Relaxed surfaces of TiPd5Au4 (Cmmm)

Miller indices refer to the conventional cell with roughly a = 4.0 Å, b = 19.9 Å, c = 4.0 Å. A slab's termination, or an adsorbate's site, needn't be the most stable one. Unless it was free, the lattice is the bulk crystal's, which may come from another functional.

A (010) slab (8 Au, 10 Pd and 2 Ti atoms), relaxed in r2SCAN:
20
Lattice="4.0341 0 0 0 3.9847 0 0 0 32.368" pbc="T T F"
Au 0 0 7.35
Au 2.017 1.992 7.417
Pd 2.017 0 9.417
Pd 0 1.992 9.423
Ti 0 0 11.209
Pd 2.017 1.992 11.246
Pd 2.017 0 13.071
Pd 0 1.992 13.061
Au 0 0 15.123
Au 2.017 1.992 15.089
Au 2.017 0 17.245
Au 0 1.992 17.279
Pd 0 0 19.297
Pd 2.017 1.992 19.307
Pd 0 1.992 21.122
Ti 2.017 0 21.159
Pd 2.017 1.992 22.945
Pd 0 0 22.951
Au 2.017 0 25.018
Au 0 1.992 24.951
